Relaxed structures from a DFT study of H at the Σ9 (221)[1-10] symmetric tilt grain boundary in fcc Cu

They can include metastable forms and reference structures, such as a clean host or a free molecule. Learned potentials proposed many of the starting structures, and made any amorphous part.

A periodic cell (Cu159H), relaxed in r2SCAN with the first 24 atoms held:
160
Lattice="5.0567 7.5851 0 -5.0567 7.5851 0 0 0 24.3459" pbc="T T T"
Cu 0 0.867 0.545
Cu -2.528 8.452 0.545
Cu 0 8.452 0.545
Cu 2.528 8.452 0.545
Cu -1.264 2.915 1.049
Cu 1.264 2.915 1.049
Cu -1.264 10.5 1.049
Cu 1.264 10.5 1.049
Cu -2.529 5.087 1.557
Cu 0 5.087 1.557
Cu 2.529 5.087 1.557
Cu 0 12.672 1.557
Cu -3.793 8.88 22.789
Cu -1.264 8.88 22.789
Cu 1.264 8.88 22.789
Cu 3.793 8.88 22.789
Cu -2.529 6.708 23.297
Cu 0 6.707 23.297
Cu 2.529 6.708 23.297
Cu 0 14.293 23.297
Cu -1.264 4.66 23.801
Cu 1.264 4.66 23.801
Cu -1.264 12.245 23.801
Cu 1.264 12.245 23.801
Cu -3.789 7.147 2.227
Cu -1.262 7.148 2.231
Cu 1.267 7.147 2.227
Cu 3.796 7.146 2.225
Cu 0.007 1.685 2.865
Cu -2.521 9.27 2.871
Cu 0.006 9.269 2.87
Cu 2.534 9.27 2.865
Cu -1.257 3.825 3.393
Cu 1.272 3.822 3.395
Cu -1.257 11.405 3.397
Cu 1.27 11.407 3.395
Cu -2.521 5.916 4.007
Cu 0.009 5.917 4.006
Cu 2.538 5.912 4.002
Cu 0.007 13.497 4.003
Cu -3.782 8.011 4.633
Cu -1.253 8.014 4.644
Cu 1.277 8.011 4.632
Cu 3.804 8.011 4.628
Cu 0.014 2.559 5.202
Cu -2.514 10.141 5.217
Cu 0.012 10.141 5.217
Cu 2.541 10.144 5.202
Cu -1.251 4.668 5.792
Cu 1.279 4.664 5.796
Cu -1.25 12.243 5.8
Cu 1.277 12.248 5.797
Cu -2.513 6.767 6.427
Cu 0.019 6.767 6.425
Cu 2.548 6.755 6.411
Cu 0.016 14.341 6.412
Cu -3.775 8.871 6.999
Cu -1.246 8.877 7.028
Cu 1.284 8.87 6.997
Cu 3.811 8.87 6.988
Cu 0.02 3.407 7.576
Cu -2.508 10.992 7.604
Cu 0.019 10.991 7.605
Cu 2.549 10.992 7.576
Cu -1.242 5.52 8.192
Cu 1.29 5.509 8.199
Cu -1.241 13.082 8.201
Cu 1.283 13.093 8.202
Cu -5.033 7.611 8.794
Cu -2.5 7.63 8.837
Cu 0.02 7.628 8.834
Cu 2.553 7.61 8.792
Cu -1.238 2.127 9.34
Cu 1.295 2.138 9.354
Cu 1.285 9.723 9.352
Cu -1.238 9.759 9.431
Cu -2.496 4.274 9.957
Cu 0.025 4.274 9.957
Cu 2.576 4.262 10.026
Cu 0.009 11.845 10.033
Cu -3.761 6.342 10.592
Cu -1.235 6.345 10.604
Cu 1.292 6.342 10.591
Cu 3.823 6.344 10.575
Cu 0.05 0.885 11.208
Cu 0.011 8.537 11.244
Cu 2.549 8.469 11.204
Cu -2.468 8.541 11.253
Cu -1.23 2.939 11.62
Cu 1.284 2.979 11.617
Cu 1.313 10.559 11.617
Cu -1.248 11.929 12.361
Cu -2.538 6.61 12.686
Cu 0.054 6.61 12.685
Cu 2.587 6.585 12.694
Cu -0.014 14.169 12.694
H -1.243 9.103 12.821
Cu -1.242 4.627 13.253
Cu 1.342 4.61 13.276
Cu 1.231 12.194 13.271
Cu -2.491 10.026 13.64
Cu 0.014 10.025 13.635
Cu 0.033 2.46 13.716
Cu 2.547 10.045 13.715
Cu -3.796 7.962 14.343
Cu -1.243 7.965 14.327
Cu 1.311 7.962 14.345
Cu 3.815 7.981 14.347
Cu -2.516 5.873 15.027
Cu 0.026 5.874 15.027
Cu 2.569 5.864 15.015
Cu -0.003 13.445 15.012
Cu -1.245 11.327 15.448
Cu 1.27 11.307 15.547
Cu -1.245 3.732 15.561
Cu 1.296 3.723 15.551
Cu 0.017 1.641 16.142
Cu -2.512 9.226 16.115
Cu 0.018 9.227 16.114
Cu 2.547 9.226 16.142
Cu -3.78 7.143 16.772
Cu 1.281 7.145 16.774
Cu 3.808 7.142 16.771
Cu -1.25 7.151 16.764
Cu 2.547 5.013 17.338
Cu 0.01 12.597 17.335
Cu -2.517 5.016 17.354
Cu 0.016 5.017 17.355
Cu -1.251 2.909 17.939
Cu 1.278 2.907 17.933
Cu -1.251 10.495 17.896
Cu 1.278 10.491 17.93
Cu -2.518 8.414 18.55
Cu 0.01 0.824 18.558
Cu 0.011 8.414 18.55
Cu 2.541 8.409 18.559
Cu -3.783 6.307 19.14
Cu -1.254 6.31 19.138
Cu 1.275 6.308 19.141
Cu 3.803 6.304 19.139
Cu -2.52 4.182 19.716
Cu 0.01 4.182 19.717
Cu 2.54 4.181 19.705
Cu 0.007 11.766 19.703
Cu -1.258 2.092 20.349
Cu 1.27 2.092 20.347
Cu -1.258 9.679 20.336
Cu 1.27 9.677 20.347
Cu -5.051 7.589 20.953
Cu -2.522 7.592 20.951
Cu 0.005 7.592 20.952
Cu 2.535 7.589 20.955
Cu -1.26 5.46 21.479
Cu 1.27 5.457 21.479
Cu -1.259 13.042 21.478
Cu 1.267 13.042 21.478
Cu 0.002 3.344 22.123
Cu -2.526 10.93 22.118
Cu 0.001 10.929 22.117
Cu 2.531 10.929 22.122

A periodic cell (Cu160H), relaxed in r2SCAN with the first 24 atoms held:
161
Lattice="5.0567 7.5851 0 -5.0567 7.5851 0 0 0 24.3459" pbc="T T T"
Cu 0 0.867 0.545
Cu -2.528 8.452 0.545
Cu 0 8.452 0.545
Cu 2.528 8.452 0.545
Cu -1.264 2.915 1.049
Cu 1.264 2.915 1.049
Cu -1.264 10.5 1.049
Cu 1.264 10.5 1.049
Cu -2.529 5.087 1.557
Cu 0 5.087 1.557
Cu 2.529 5.087 1.557
Cu 0 12.672 1.557
Cu -3.793 8.88 22.789
Cu -1.264 8.88 22.789
Cu 1.264 8.88 22.789
Cu 3.793 8.88 22.789
Cu -2.529 6.708 23.297
Cu 0 6.707 23.297
Cu 2.529 6.708 23.297
Cu 0 14.293 23.297
Cu -1.264 4.66 23.801
Cu 1.264 4.66 23.801
Cu -1.264 12.245 23.801
Cu 1.264 12.245 23.801
Cu -3.789 7.138 2.215
Cu -1.261 7.139 2.215
Cu 1.268 7.139 2.214
Cu 3.796 7.138 2.215
Cu 0.007 1.668 2.856
Cu -2.522 9.255 2.857
Cu 0.008 9.257 2.858
Cu 2.537 9.255 2.857
Cu -1.256 3.804 3.384
Cu 1.273 3.804 3.384
Cu -1.256 11.389 3.385
Cu 1.272 11.389 3.385
Cu -2.519 5.894 3.987
Cu 0.01 5.895 3.983
Cu 2.538 5.894 3.986
Cu 0.009 13.478 3.988
Cu -3.779 7.982 4.617
Cu -1.252 7.986 4.615
Cu 1.279 7.987 4.615
Cu 3.805 7.982 4.617
Cu 0.015 2.523 5.181
Cu -2.514 10.111 5.189
Cu 0.015 10.112 5.191
Cu 2.543 10.111 5.19
Cu -1.246 4.633 5.769
Cu 1.278 4.632 5.769
Cu -1.248 12.218 5.773
Cu 1.28 12.218 5.773
Cu -2.51 6.72 6.396
Cu 0.019 6.724 6.385
Cu 2.548 6.72 6.396
Cu 0.02 14.302 6.398
Cu -3.774 8.824 6.973
Cu -1.247 8.827 6.977
Cu 1.288 8.827 6.977
Cu 3.815 8.824 6.973
Cu 0.022 3.355 7.537
Cu -2.506 10.95 7.551
Cu 0.022 10.953 7.554
Cu 2.549 10.95 7.551
Cu -1.264 5.45 8.164
Cu 1.315 5.449 8.163
Cu -1.235 13.043 8.188
Cu 1.285 13.043 8.189
Cu -5.031 7.55 8.785
Cu -2.515 7.557 8.784
Cu 0.025 7.582 8.774
Cu 2.567 7.557 8.783
Cu -1.237 2.1 9.308
Cu 1.292 2.1 9.308
Cu -1.235 9.682 9.317
Cu 1.29 9.682 9.316
H 0.03 5.871 9.47
Cu -2.513 4.202 9.959
Cu 0.031 4.168 9.967
Cu 2.575 4.201 9.96
Cu 0.032 11.797 9.963
Cu -3.765 6.269 10.623
Cu 3.828 6.268 10.622
Cu -1.264 6.264 10.665
Cu 1.326 6.266 10.661
Cu 0.037 0.859 11.117
Cu -2.489 8.442 11.118
Cu 2.563 8.442 11.117
Cu 0.037 8.454 11.136
Cu -1.234 2.896 11.639
Cu 1.306 2.896 11.639
Cu -1.227 10.489 11.641
Cu 1.299 10.49 11.641
Cu -2.514 6.722 12.733
Cu 0.024 6.729 12.744
Cu 2.559 6.721 12.732
Cu 0.022 14.302 12.726
Cu -1.241 4.671 13.206
Cu 1.286 4.67 13.207
Cu -1.241 12.25 13.222
Cu 1.285 12.25 13.223
Cu 0.027 2.501 13.742
Cu -2.501 10.083 13.743
Cu 0.028 10.08 13.745
Cu 2.556 10.084 13.743
Cu -3.772 8.03 14.4
Cu -1.244 8.029 14.406
Cu 1.29 8.029 14.405
Cu 3.817 8.03 14.399
Cu -2.508 5.907 15.036
Cu 0.02 5.905 15.04
Cu 2.548 5.906 15.036
Cu 0.02 13.493 15.036
Cu -1.245 3.777 15.558
Cu 1.285 3.776 15.558
Cu -1.244 11.36 15.564
Cu 1.284 11.36 15.565
Cu 0.019 1.685 16.171
Cu -2.51 9.27 16.172
Cu 0.019 9.268 16.172
Cu 2.548 9.27 16.172
Cu -3.777 7.175 16.798
Cu -1.249 7.174 16.8
Cu 1.28 7.174 16.8
Cu 3.808 7.175 16.798
Cu -2.514 5.048 17.368
Cu 0.015 5.046 17.369
Cu 2.543 5.048 17.368
Cu 0.015 12.634 17.369
Cu -1.25 2.941 17.951
Cu 1.278 2.941 17.951
Cu -1.25 10.526 17.953
Cu 1.278 10.526 17.953
Cu 0.011 0.852 18.576
Cu -2.517 8.437 18.576
Cu 0.011 8.437 18.577
Cu 2.54 8.437 18.576
Cu -3.782 6.329 19.158
Cu -1.254 6.328 19.158
Cu 1.275 6.328 19.158
Cu 3.803 6.329 19.158
Cu -2.519 4.201 19.728
Cu 0.01 4.201 19.729
Cu 2.538 4.201 19.728
Cu 0.01 11.787 19.728
Cu -1.258 2.11 20.359
Cu 1.271 2.11 20.359
Cu -1.258 9.694 20.36
Cu 1.27 9.694 20.36
Cu 0.006 0.018 20.963
Cu -2.523 7.603 20.963
Cu 0.006 7.602 20.963
Cu 2.534 7.603 20.963
Cu -1.259 5.467 21.488
Cu 1.269 5.467 21.488
Cu -1.259 13.052 21.488
Cu 1.269 13.052 21.488
Cu 0.002 3.349 22.131
Cu -2.526 10.934 22.131
Cu 0.002 10.934 22.131
Cu 2.53 10.934 22.131

A slab (Cu160H), relaxed in r2SCAN with the first 24 atoms held:
161
Lattice="5.0567 7.5851 0 -5.0567 7.5851 0 0 0 36.21" pbc="T T F"
Cu -3.795 8.882 16.549
Cu -1.267 8.882 16.549
Cu 1.262 8.882 16.549
Cu 3.79 8.882 16.549
Cu -2.531 6.708 17.066
Cu -0.002 6.707 17.066
Cu 2.526 6.708 17.066
Cu -0.002 14.293 17.066
Cu -1.267 4.665 17.564
Cu 1.262 4.665 17.564
Cu -1.267 12.25 17.564
Cu 1.262 12.25 17.564
Cu -0.002 0.872 18.65
Cu -2.531 8.457 18.65
Cu -0.002 8.457 18.65
Cu 2.526 8.457 18.65
Cu -1.267 2.915 19.148
Cu 1.262 2.915 19.148
Cu -1.267 10.5 19.148
Cu 1.262 10.5 19.148
Cu -2.531 5.089 19.665
Cu -0.002 5.089 19.665
Cu 2.526 5.089 19.665
Cu -0.002 12.674 19.665
Cu -2.533 6.702 6.481
Cu -0.004 6.703 6.48
Cu 2.524 6.702 6.48
Cu -0.004 14.287 6.48
Cu -1.268 4.631 6.991
Cu 1.26 4.631 6.991
Cu -1.268 12.217 6.991
Cu 1.26 12.216 6.992
Cu -0.004 2.546 7.545
Cu -2.532 10.131 7.544
Cu -0.004 10.131 7.544
Cu 2.525 10.131 7.545
Cu -3.796 8.057 8.107
Cu -1.267 8.057 8.107
Cu 1.261 8.057 8.107
Cu 3.789 8.057 8.107
Cu -2.531 5.92 8.775
Cu -0.003 5.92 8.774
Cu 2.526 5.92 8.774
Cu -0.003 13.505 8.774
Cu -1.267 3.786 9.338
Cu 1.261 3.786 9.338
Cu -1.267 11.371 9.338
Cu 1.261 11.371 9.339
Cu -0.002 1.677 9.927
Cu -2.531 9.262 9.927
Cu -0.002 9.262 9.927
Cu 2.526 9.262 9.927
Cu -3.796 7.176 10.537
Cu -1.267 7.176 10.537
Cu 1.261 7.176 10.536
Cu 3.79 7.176 10.537
Cu -2.532 5.056 11.122
Cu -0.004 5.056 11.121
Cu 2.525 5.056 11.121
Cu -0.004 12.641 11.121
Cu -1.268 2.942 11.71
Cu 1.261 2.942 11.71
Cu -1.268 10.527 11.711
Cu 1.261 10.527 11.711
Cu -0.003 0.849 12.33
Cu -2.531 8.434 12.33
Cu -0.003 8.434 12.331
Cu 2.525 8.434 12.329
Cu -3.795 6.331 12.911
Cu -1.266 6.331 12.911
Cu 1.262 6.331 12.911
Cu 3.79 6.331 12.911
Cu -2.531 4.204 13.487
Cu -0.003 4.204 13.486
Cu 2.526 4.204 13.486
Cu -0.003 11.789 13.486
Cu -1.266 2.109 14.117
Cu 1.262 2.109 14.117
Cu -1.267 9.695 14.117
Cu 1.262 9.695 14.118
Cu -0.003 0.018 14.721
Cu -2.531 7.603 14.721
Cu -0.002 7.603 14.722
Cu 2.526 7.603 14.721
Cu -1.267 5.471 15.247
Cu 1.262 5.471 15.246
Cu -1.267 13.056 15.247
Cu 1.262 13.056 15.247
Cu -0.001 3.353 15.889
Cu -2.53 10.938 15.89
Cu -0.002 10.938 15.89
Cu 2.527 10.938 15.89
Cu -3.794 7.145 20.326
Cu -1.266 7.144 20.321
Cu 1.263 7.144 20.321
Cu 3.791 7.145 20.326
Cu -0.002 1.679 20.969
Cu -2.531 9.262 20.966
Cu -0.002 9.263 20.966
Cu 2.527 9.262 20.966
Cu -1.265 3.81 21.492
Cu 1.261 3.81 21.492
Cu -1.266 11.394 21.491
Cu 1.263 11.394 21.491
Cu -2.529 5.901 22.098
Cu -0.001 5.904 22.098
Cu 2.526 5.901 22.098
Cu -0.001 13.485 22.094
Cu -3.793 7.996 22.729
Cu -1.263 7.993 22.724
Cu 1.261 7.993 22.725
Cu 3.791 7.996 22.729
Cu -0.001 2.537 23.307
Cu -2.529 10.121 23.299
Cu -0.001 10.121 23.301
Cu 2.528 10.121 23.299
Cu -1.262 4.642 23.882
Cu 1.259 4.642 23.882
Cu -1.267 12.226 23.88
Cu 1.263 12.226 23.881
Cu -2.527 6.734 24.501
Cu -0.001 6.734 24.523
Cu 2.524 6.733 24.501
Cu -0.002 14.318 24.5
Cu -3.792 8.847 25.094
Cu -1.266 8.843 25.088
Cu 1.261 8.843 25.087
Cu 3.789 8.847 25.095
Cu -0.001 3.382 25.682
Cu -2.533 10.968 25.668
Cu -0.001 10.966 25.669
Cu 2.53 10.969 25.667
Cu -1.267 5.465 26.291
Cu 1.266 5.464 26.291
Cu -1.269 13.055 26.279
Cu 1.268 13.054 26.279
Cu -2.528 7.572 26.874
Cu -0.001 7.594 26.916
Cu 2.526 7.572 26.873
Cu -0.001 15.158 26.877
Cu -1.265 2.127 27.438
Cu 1.264 2.127 27.438
Cu -1.269 9.713 27.425
Cu 1.268 9.713 27.426
Cu -2.539 4.249 28.119
Cu 2.537 4.249 28.12
Cu -0.001 4.265 28.103
Cu -0.001 11.844 28.077
Cu -3.797 6.321 28.667
Cu -1.266 6.336 28.672
Cu 1.264 6.336 28.671
Cu 3.795 6.321 28.667
Cu -0.001 0.831 29.222
Cu -2.55 8.413 29.202
Cu 2.547 8.414 29.201
Cu -0.001 8.416 29.289
Cu -1.264 2.907 29.728
Cu 1.261 2.906 29.728
Cu -1.268 10.487 29.76
Cu 1.265 10.488 29.76
H -0.001 9.656 30.562

A slab (Cu160H), relaxed in r2SCAN with the first 24 atoms held:
161
Lattice="5.0567 7.5851 0 -5.0567 7.5851 0 0 0 36.21" pbc="T T F"
Cu -3.795 8.882 16.549
Cu -1.267 8.882 16.549
Cu 1.262 8.882 16.549
Cu 3.79 8.882 16.549
Cu -2.531 6.708 17.066
Cu -0.002 6.707 17.066
Cu 2.526 6.708 17.066
Cu -0.002 14.293 17.066
Cu -1.267 4.665 17.564
Cu 1.262 4.665 17.564
Cu -1.267 12.25 17.564
Cu 1.262 12.25 17.564
Cu -0.002 0.872 18.65
Cu -2.531 8.457 18.65
Cu -0.002 8.457 18.65
Cu 2.526 8.457 18.65
Cu -1.267 2.915 19.148
Cu 1.262 2.915 19.148
Cu -1.267 10.5 19.148
Cu 1.262 10.5 19.148
Cu -2.531 5.089 19.665
Cu -0.002 5.089 19.665
Cu 2.526 5.089 19.665
Cu -0.002 12.674 19.665
Cu -2.527 6.701 6.48
Cu 0.002 6.701 6.479
Cu 2.53 6.701 6.479
Cu 0.001 14.286 6.479
Cu -1.262 4.629 6.989
Cu 1.266 4.63 6.989
Cu -1.263 12.214 6.989
Cu 1.266 12.214 6.99
Cu 0.002 2.543 7.541
Cu -2.526 10.129 7.542
Cu 0.002 10.129 7.542
Cu 2.531 10.129 7.542
Cu -3.791 8.055 8.106
Cu -1.262 8.056 8.105
Cu 1.266 8.056 8.106
Cu 3.794 8.056 8.105
Cu -2.526 5.918 8.773
Cu 0.002 5.918 8.773
Cu 2.531 5.918 8.773
Cu 0.002 13.503 8.773
Cu -1.262 3.784 9.336
Cu 1.266 3.784 9.336
Cu -1.262 11.369 9.336
Cu 1.266 11.369 9.337
Cu 0.002 1.676 9.925
Cu -2.526 9.261 9.925
Cu 0.002 9.261 9.926
Cu 2.531 9.261 9.926
Cu -3.791 7.174 10.536
Cu -1.263 7.175 10.535
Cu 1.266 7.174 10.535
Cu 3.794 7.175 10.535
Cu -2.528 5.055 11.12
Cu 0 5.055 11.12
Cu 2.529 5.055 11.12
Cu 0.001 12.64 11.12
Cu -1.264 2.94 11.709
Cu 1.264 2.94 11.709
Cu -1.264 10.525 11.709
Cu 1.264 10.526 11.71
Cu 0 0.848 12.329
Cu -2.528 8.433 12.329
Cu 0 8.433 12.329
Cu 2.528 8.433 12.329
Cu -3.792 6.33 12.911
Cu -1.263 6.33 12.91
Cu 1.265 6.329 12.91
Cu 3.794 6.33 12.91
Cu -2.528 4.203 13.485
Cu 0 4.203 13.485
Cu 2.528 4.203 13.485
Cu 0 11.788 13.485
Cu -1.265 2.109 14.116
Cu 1.264 2.109 14.116
Cu -1.264 9.694 14.116
Cu 1.264 9.693 14.116
Cu -0.001 0.018 14.721
Cu -2.529 7.603 14.721
Cu 0 7.602 14.72
Cu 2.528 7.602 14.72
Cu -1.265 5.47 15.246
Cu 1.263 5.471 15.246
Cu -1.265 13.056 15.246
Cu 1.263 13.056 15.246
Cu -0.001 3.353 15.889
Cu -2.529 10.938 15.889
Cu -0.001 10.937 15.889
Cu 2.527 10.937 15.889
Cu -3.793 7.145 20.326
Cu -1.265 7.144 20.325
Cu 1.264 7.145 20.324
Cu 3.792 7.144 20.325
Cu 0 1.678 20.968
Cu -2.53 9.263 20.967
Cu -0.001 9.263 20.968
Cu 2.528 9.262 20.968
Cu -1.265 3.81 21.494
Cu 1.263 3.812 21.497
Cu -1.265 11.395 21.493
Cu 1.263 11.396 21.49
Cu -2.528 5.902 22.098
Cu 0.003 5.9 22.098
Cu 2.526 5.9 22.098
Cu 0 13.487 22.098
Cu -3.792 7.996 22.731
Cu -1.264 7.995 22.728
Cu 1.264 7.995 22.73
Cu 3.793 7.995 22.727
Cu 0.003 2.538 23.302
Cu -2.529 10.124 23.302
Cu 0 10.123 23.303
Cu 2.53 10.124 23.302
Cu -1.261 4.642 23.884
Cu 1.265 4.639 23.905
Cu -1.266 12.227 23.883
Cu 1.265 12.226 23.881
Cu -2.526 6.733 24.506
Cu 0.001 6.731 24.504
Cu 2.529 6.731 24.503
Cu -0.001 14.318 24.506
Cu -3.791 8.848 25.096
Cu -1.264 8.85 25.09
Cu 1.265 8.848 25.093
Cu 3.795 8.85 25.09
Cu -0.003 3.377 25.685
Cu -2.521 10.962 25.685
Cu -0.001 10.97 25.673
Cu 2.533 10.969 25.673
Cu -1.259 5.468 26.288
Cu 1.267 5.484 26.316
Cu -1.263 13.053 26.287
Cu 1.267 13.053 26.286
Cu -2.525 7.579 26.877
Cu 0.003 7.578 26.873
Cu 2.531 7.578 26.873
Cu 0.003 15.164 26.876
Cu 1.267 2.128 27.439
Cu 1.267 9.715 27.431
Cu -1.278 2.107 27.455
Cu -1.244 9.693 27.456
Cu -2.524 4.256 28.098
Cu 0.005 4.264 28.102
Cu 2.529 4.264 28.102
Cu 0.002 11.841 28.098
Cu -3.79 6.333 28.673
Cu -1.28 6.33 28.658
Cu 1.267 6.321 28.74
Cu 3.814 6.33 28.657
Cu 0.005 0.841 29.22
Cu -2.527 8.426 29.221
Cu 0.004 8.414 29.273
Cu 2.53 8.414 29.272
Cu -1.259 2.915 29.731
Cu 1.267 2.917 29.734
Cu -1.264 10.5 29.731
Cu 1.267 10.53 29.729
H 1.269 7.498 30.009

A slab (Cu160H), relaxed in r2SCAN with the first 24 atoms held:
161
Lattice="5.0567 7.5851 0 -5.0567 7.5851 0 0 0 36.21" pbc="T T F"
Cu -3.795 8.882 16.549
Cu -1.267 8.882 16.549
Cu 1.262 8.882 16.549
Cu 3.79 8.882 16.549
Cu -2.531 6.708 17.066
Cu -0.002 6.707 17.066
Cu 2.526 6.708 17.066
Cu -0.002 14.293 17.066
Cu -1.267 4.665 17.564
Cu 1.262 4.665 17.564
Cu -1.267 12.25 17.564
Cu 1.262 12.25 17.564
Cu -0.002 0.872 18.65
Cu -2.531 8.457 18.65
Cu -0.002 8.457 18.65
Cu 2.526 8.457 18.65
Cu -1.267 2.915 19.148
Cu 1.262 2.915 19.148
Cu -1.267 10.5 19.148
Cu 1.262 10.5 19.148
Cu -2.531 5.089 19.665
Cu -0.002 5.089 19.665
Cu 2.526 5.089 19.665
Cu -0.002 12.674 19.665
H -0.003 5.104 5.823
Cu -2.554 6.719 6.485
Cu -0.003 6.689 6.483
Cu 2.548 6.718 6.485
Cu -0.003 14.286 6.491
Cu -1.261 4.619 6.935
Cu 1.256 4.619 6.936
Cu -1.267 12.214 7.001
Cu 1.263 12.214 7
Cu -0.002 10.121 7.543
Cu -0.002 2.52 7.552
Cu -2.53 10.129 7.552
Cu 2.526 10.129 7.551
Cu -1.26 8.05 8.107
Cu 1.255 8.049 8.109
Cu -3.791 8.051 8.122
Cu 3.787 8.051 8.121
Cu -2.515 5.911 8.766
Cu -0.001 5.93 8.817
Cu 2.512 5.911 8.766
Cu -0.001 13.502 8.783
Cu -1.262 3.793 9.317
Cu 1.258 3.792 9.317
Cu -1.265 11.366 9.339
Cu 1.262 11.366 9.338
Cu -0.001 1.676 9.93
Cu -2.527 9.26 9.932
Cu -0.001 9.262 9.934
Cu 2.525 9.26 9.932
Cu -3.79 7.171 10.536
Cu 3.787 7.171 10.536
Cu -1.27 7.179 10.55
Cu 1.268 7.179 10.551
Cu -2.53 5.053 11.119
Cu -0.002 5.05 11.132
Cu 2.526 5.053 11.12
Cu -0.002 12.637 11.121
Cu -1.266 2.942 11.703
Cu 1.262 2.941 11.703
Cu -1.268 10.526 11.715
Cu 1.265 10.527 11.714
Cu -0.001 0.847 12.325
Cu -2.532 8.435 12.338
Cu -0.002 8.435 12.335
Cu 2.53 8.435 12.338
Cu -3.794 6.329 12.912
Cu -1.266 6.329 12.914
Cu 1.265 6.329 12.914
Cu 3.794 6.33 12.912
Cu -2.528 4.204 13.487
Cu -0.001 4.2 13.49
Cu 2.526 4.203 13.487
Cu -0.001 11.789 13.486
Cu -1.263 2.11 14.116
Cu 1.261 2.109 14.116
Cu -1.265 9.695 14.12
Cu 1.264 9.695 14.12
Cu -0.002 0.018 14.722
Cu -2.531 7.602 14.723
Cu -0.002 7.602 14.722
Cu 2.528 7.602 14.723
Cu -1.265 5.471 15.248
Cu 1.263 5.47 15.248
Cu -1.265 13.056 15.247
Cu 1.262 13.056 15.247
Cu -0.001 3.352 15.893
Cu -2.53 10.938 15.89
Cu -0.001 10.938 15.89
Cu 2.528 10.938 15.89
Cu -3.794 7.145 20.325
Cu -1.265 7.145 20.324
Cu 1.263 7.145 20.324
Cu 3.792 7.145 20.325
Cu -0.001 1.677 20.967
Cu -2.53 9.262 20.968
Cu -0.001 9.263 20.966
Cu 2.527 9.263 20.968
Cu -1.265 3.81 21.492
Cu 1.263 3.809 21.492
Cu -1.266 11.394 21.493
Cu 1.263 11.395 21.493
Cu -2.529 5.901 22.097
Cu -0.001 5.901 22.096
Cu 2.527 5.9 22.096
Cu -0.001 13.485 22.097
Cu -3.794 7.994 22.728
Cu -1.265 7.995 22.727
Cu 1.263 7.995 22.727
Cu 3.791 7.994 22.728
Cu -0.001 2.536 23.302
Cu -2.529 10.121 23.303
Cu -0.001 10.121 23.302
Cu 2.528 10.121 23.303
Cu -1.265 4.639 23.883
Cu 1.262 4.639 23.883
Cu -1.266 12.225 23.884
Cu 1.263 12.224 23.884
Cu -2.53 6.732 24.503
Cu -0.001 6.732 24.502
Cu 2.527 6.732 24.503
Cu -0.001 14.317 24.503
Cu -3.794 8.846 25.093
Cu -1.266 8.846 25.092
Cu 1.263 8.846 25.092
Cu 3.791 8.846 25.092
Cu 0 3.381 25.676
Cu -2.529 10.966 25.677
Cu -0.001 10.966 25.676
Cu 2.528 10.966 25.677
Cu -1.264 5.467 26.286
Cu 1.264 5.467 26.286
Cu -1.264 13.053 26.286
Cu 1.264 13.053 26.286
Cu -2.529 7.576 26.875
Cu 0 7.575 26.875
Cu 2.528 7.575 26.875
Cu -0.001 15.161 26.875
Cu -1.264 2.125 27.439
Cu 1.264 2.125 27.439
Cu -1.264 9.71 27.439
Cu 1.264 9.71 27.438
Cu -2.529 4.262 28.106
Cu 0 4.262 28.106
Cu 2.528 4.262 28.106
Cu 0 11.847 28.106
Cu -3.793 6.335 28.669
Cu -1.265 6.336 28.668
Cu 1.264 6.336 28.669
Cu 3.792 6.335 28.669
Cu -0.001 0.836 29.222
Cu -2.529 8.421 29.223
Cu -0.001 8.421 29.221
Cu 2.528 8.421 29.221
Cu -1.265 2.907 29.732
Cu 1.263 2.907 29.733
Cu -1.265 10.492 29.733
Cu 1.264 10.492 29.732
